Relaxed surfaces of GeZn2O4 (Fd-3m)

Miller indices refer to the conventional cell with roughly a = 8.3 Å. A slab's termination, or an adsorbate's site, needn't be the most stable one. Unless it was free, the lattice is the bulk crystal's, which may come from another functional.

A (100) slab (6 Ge, 24 O and 12 Zn atoms), relaxed in r2SCAN:
42
Lattice="5.8893 0 0 0 5.8893 0 0 0 26.4331" pbc="T T F"
O 1.4 1.258 6.799
O 1.4 4.631 6.799
Zn 1.402 2.945 7.206
Ge 1.402 0 7.938
O 2.933 0 8.979
O 5.761 0 8.98
O 2.837 2.945 9.044
O 5.857 2.945 9.045
Zn 4.347 1.525 9.087
Zn 4.347 4.365 9.087
Ge 1.402 2.945 10.119
Zn 2.88 0 11.096
Zn 5.814 0 11.097
O 1.402 1.474 11.118
O 1.402 4.415 11.118
O 4.347 1.498 11.163
O 4.347 4.391 11.163
Ge 4.347 2.945 12.203
O 2.886 0 13.214
O 5.808 0 13.214
Zn 1.402 1.472 13.217
O 2.886 2.945 13.219
O 5.808 2.945 13.219
Zn 1.402 4.417 13.217
Ge 4.347 0 14.23
O 4.347 1.446 15.271
O 1.402 1.471 15.315
Zn 2.88 2.945 15.337
Zn 5.814 2.945 15.336
O 1.402 4.418 15.315
O 4.347 4.443 15.271
Ge 1.402 0 16.314
Zn 4.347 1.42 17.346
Zn 4.347 4.469 17.346
O 2.837 0 17.389
O 5.857 0 17.388
O 2.933 2.945 17.454
O 5.761 2.945 17.453
Ge 1.402 2.945 18.495
Zn 1.402 0 19.227
O 1.4 1.686 19.634
O 1.4 4.203 19.634

A (100) slab (6 Ge, 24 O and 12 Zn atoms), relaxed in r2SCAN with the first 14 atoms held:
42
Lattice="5.8893 0 0 0 5.8893 0 0 0 25.4039" pbc="T T F"
O 4.417 1.455 11.134
Zn 0 2.945 11.146
Zn 2.945 2.945 11.146
O 4.417 4.434 11.134
O 1.472 1.455 11.158
O 1.472 4.434 11.158
Ge 1.472 0 12.187
O 0.017 0 13.217
O 2.928 0 13.217
Zn 4.417 1.472 13.228
O 0.017 2.945 13.24
O 2.928 2.945 13.24
Zn 4.417 4.417 13.228
Ge 1.472 2.945 14.27
Zn 3.012 0 7.046
Zn 5.822 0 7.046
O 1.472 1.166 6.995
O 4.417 1.426 6.969
O 4.417 4.464 6.969
O 1.472 4.723 6.995
Ge 4.417 2.945 7.932
Zn 1.472 1.468 9.02
O 2.955 2.945 8.976
O 5.879 2.945 8.976
Zn 1.472 4.422 9.02
O 2.969 0 9.137
O 5.865 0 9.137
Ge 4.417 0 10.128
Zn 2.952 0 15.324
Zn 5.882 0 15.324
O 1.472 1.488 15.283
O 1.472 4.402 15.283
O 4.417 1.486 15.36
O 4.417 4.403 15.36
Ge 4.417 2.945 16.41
Zn 1.472 1.552 17.319
Zn 1.472 4.337 17.319
O 0.049 0 17.447
O 2.895 0 17.447
O 2.962 2.945 17.442
O 5.872 2.945 17.442
Ge 4.417 0 18.492

A (110) slab (8 Ge, 32 O and 16 Zn atoms), relaxed in r2SCAN:
56
Lattice="5.8893 0 0 0 8.3287 0 0 0 25.7186" pbc="T T F"
O 4.417 8.164 6.836
O 1.472 0.552 6.906
Zn 4.417 1.596 7.301
Zn 1.472 7.211 7.767
O 3.012 6.11 8.151
O 5.822 6.11 8.151
Ge 1.472 1.509 8.338
O 2.982 2.516 8.272
O 5.852 2.516 8.272
Ge 4.417 7.193 8.251
Zn 0.049 4.443 9.018
Zn 2.895 4.443 9.018
O 1.472 0.242 9.611
O 4.417 8.273 9.704
Zn 4.417 2.07 10.05
O 1.472 3.849 10.111
O 4.417 4.085 10.159
Zn 0.038 8.112 11.183
Zn 2.907 8.112 11.183
O 2.959 1.891 11.44
O 5.875 1.891 11.44
O 2.98 6.097 11.353
O 5.853 6.097 11.353
Ge 1.472 2.87 11.559
Ge 4.417 5.133 11.624
Zn 1.472 5.979 12.675
O 1.472 8.181 12.722
O 4.417 8.106 12.762
Zn 4.417 1.815 13.044
O 1.472 3.942 12.956
O 4.417 4.017 12.996
Ge 1.472 0.968 14.095
Ge 4.417 7.035 14.16
O 0.014 6.056 14.279
O 2.93 6.056 14.279
O 0.036 1.932 14.365
O 2.909 1.932 14.365
Zn 2.983 3.948 14.536
Zn 5.851 3.948 14.536
O 4.417 8.013 15.607
O 1.472 8.25 15.559
Zn 1.472 6.234 15.669
O 1.472 4.108 16.015
O 4.417 4.406 16.108
Zn 2.994 0.279 16.7
Zn 5.84 0.279 16.7
Ge 4.417 5.674 17.381
O 0.037 6.68 17.446
O 2.907 6.68 17.446
Ge 1.472 3.028 17.467
O 0.067 1.946 17.567
O 2.877 1.946 17.567
Zn 4.417 3.047 17.952
Zn 1.472 5.76 18.418
O 4.417 4.716 18.813
O 1.472 3.999 18.883

A (111) slab (12 Ge, 48 O and 24 Zn atoms), relaxed in r2SCAN:
84
Lattice="5.8893 0 0 0 10.2005 0 0 0 28.3657" pbc="T T F"
Zn 2.576 3.376 7.633
Zn 3.241 8.564 7.704
O 3.169 6.705 7.779
O 1.676 9.555 7.848
O 5.768 6.761 7.907
O 0.459 1.861 7.975
O 4.303 4.185 8.009
O 3.174 1.662 8.095
O 1.282 4.386 8.488
Zn 0.296 8.513 8.513
O 4.59 9.561 8.468
Ge 4.473 5.791 8.619
Zn 1.563 6.274 8.605
Ge 1.688 0.934 8.703
Zn 4.824 2.373 8.963
Ge 1.384 4.152 10.238
Ge 4.374 9.469 10.233
O 4.419 5.928 10.398
O 1.536 0.812 10.484
O 2.951 8.51 10.539
O 4.451 0.958 10.648
O 5.783 3.331 10.633
O 2.88 3.383 10.634
O 1.447 5.917 10.597
O 5.866 8.533 10.554
Zn 4.348 4.242 11.748
Zn 2.934 6.827 11.696
Zn 5.887 6.821 11.721
Zn 1.488 9.329 11.703
Zn 2.944 1.724 11.769
Zn 5.879 1.705 11.857
O 4.416 7.655 12.932
O 1.466 2.58 13.008
O 0.009 5.092 12.963
O 2.915 5.112 12.978
O 1.468 7.643 12.988
O 2.969 10.184 12.952
O 5.887 10.17 12.969
O 4.399 2.571 13.052
Ge 1.463 4.269 13.607
Ge 4.418 9.335 13.559
Zn 1.508 0.85 14.183
Zn 4.413 5.95 14.183
Ge 4.418 2.565 14.807
Ge 1.463 7.631 14.758
O 4.399 9.329 15.314
O 2.969 1.717 15.414
O 5.887 1.731 15.397
O 4.416 4.245 15.433
O 1.468 4.258 15.378
O 0.009 6.809 15.402
O 2.915 6.789 15.388
O 1.466 9.321 15.358
Zn 5.879 10.196 16.509
Zn 5.887 5.08 16.645
Zn 4.348 7.659 16.618
Zn 2.944 10.176 16.597
Zn 1.488 2.571 16.663
Zn 2.934 5.074 16.67
O 4.451 0.742 17.717
O 2.88 8.518 17.732
O 5.783 8.57 17.733
O 2.951 3.391 17.827
O 5.866 3.367 17.812
O 1.447 5.983 17.769
O 1.536 0.888 17.881
O 4.419 5.973 17.968
Ge 4.374 2.432 18.132
Ge 1.384 7.749 18.127
Zn 4.824 9.528 19.402
Ge 1.688 0.766 19.663
Ge 4.473 6.11 19.746
Zn 1.563 5.627 19.761
O 4.59 2.34 19.898
Zn 0.296 3.387 19.852
O 1.282 7.515 19.878
O 3.174 0.038 20.271
O 4.303 7.715 20.357
O 0.459 10.039 20.391
O 1.676 2.346 20.517
O 5.768 5.139 20.459
O 3.169 5.196 20.587
Zn 3.241 3.337 20.661
Zn 2.576 8.525 20.732

A (211) slab (14 Ge, 56 O and 28 Zn atoms), relaxed in r2SCAN:
98
Lattice="5.8893 0 0 0 14.4257 0 0 0 25.8601" pbc="T T F"
O 1.944 9.196 6.092
Zn 2.706 10.777 6.709
O 2.547 6.559 6.963
O 0.617 4.464 7.221
Ge 1.763 8.158 7.426
O 1.598 12.146 7.366
Zn 4.372 7.027 7.802
O 4.256 11.065 7.846
Zn 0.006 2.961 8.045
O 3.479 4.268 8.04
Ge 1.958 5.2 7.99
O 0.161 7.923 8.126
Zn 5.876 12.071 8.295
O 0.03 1.165 8.444
O 3.337 1.364 8.511
O 3.063 8.412 8.65
Zn 2.875 12.367 8.792
Zn 1.722 0.895 9.198
Zn 4.296 9.812 9.379
O 4.556 13.271 9.44
Ge 4.557 0.62 9.462
O 1.614 5.964 9.573
O 4.457 6.137 9.605
Ge 4.128 4.381 9.709
O 1.498 13.414 9.753
O 5.658 3.599 10.038
O 0.039 10.795 10.197
Zn 0.075 7.272 10.278
O 2.886 10.896 10.386
Zn 3.012 7.314 10.48
O 2.818 3.665 10.583
O 1.459 8.448 11.147
O 4.519 1.165 11.159
O 4.492 8.514 11.172
Ge 1.433 10.25 11.16
Zn 4.527 11.997 11.183
O 1.516 1.135 11.284
Zn 1.409 4.807 11.301
Ge 1.511 13.771 11.45
Zn 0.03 2.432 11.916
Zn 2.972 2.394 12.051
O 5.887 6.01 12.086
O 3.009 6.034 12.161
O 0.027 13.162 12.178
O 3.029 13.192 12.153
Zn 4.485 0 12.93
O 4.489 3.624 12.922
Zn 1.47 7.213 12.93
Ge 4.454 9.029 12.877
O 1.424 10.801 12.854
O 4.489 10.802 12.938
O 1.424 3.625 13.006
Ge 4.454 5.397 12.983
O 3.029 1.234 13.707
O 0.027 1.264 13.682
O 3.009 8.391 13.699
O 5.887 8.416 13.774
Zn 2.972 12.031 13.809
Zn 0.03 11.994 13.944
Ge 1.511 0.655 14.41
Zn 1.409 9.619 14.559
O 1.516 13.291 14.576
Zn 4.527 2.428 14.677
Ge 1.433 4.175 14.7
O 4.492 5.912 14.688
O 1.459 5.978 14.713
O 4.519 13.26 14.701
O 2.818 10.761 15.277
Zn 3.012 7.111 15.38
O 2.886 3.529 15.474
Zn 0.075 7.154 15.582
O 0.039 3.631 15.663
O 5.658 10.827 15.822
O 1.498 1.012 16.107
Ge 4.128 10.045 16.151
O 4.457 8.289 16.255
O 1.614 8.461 16.287
O 4.556 1.154 16.42
Ge 4.557 13.806 16.398
Zn 4.296 4.614 16.481
Zn 1.722 13.531 16.662
Zn 2.875 2.059 17.068
O 3.063 6.014 17.21
O 3.337 13.062 17.349
O 0.03 13.261 17.416
Zn 5.876 2.355 17.565
O 0.161 6.502 17.734
O 3.479 10.158 17.82
Zn 0.006 11.465 17.815
Ge 1.958 9.226 17.87
O 4.256 3.36 18.014
Zn 4.372 7.399 18.058
Ge 1.763 6.268 18.434
O 1.598 2.279 18.494
O 0.617 9.962 18.639
O 2.547 7.867 18.897
Zn 2.706 3.649 19.151
O 1.944 5.23 19.768
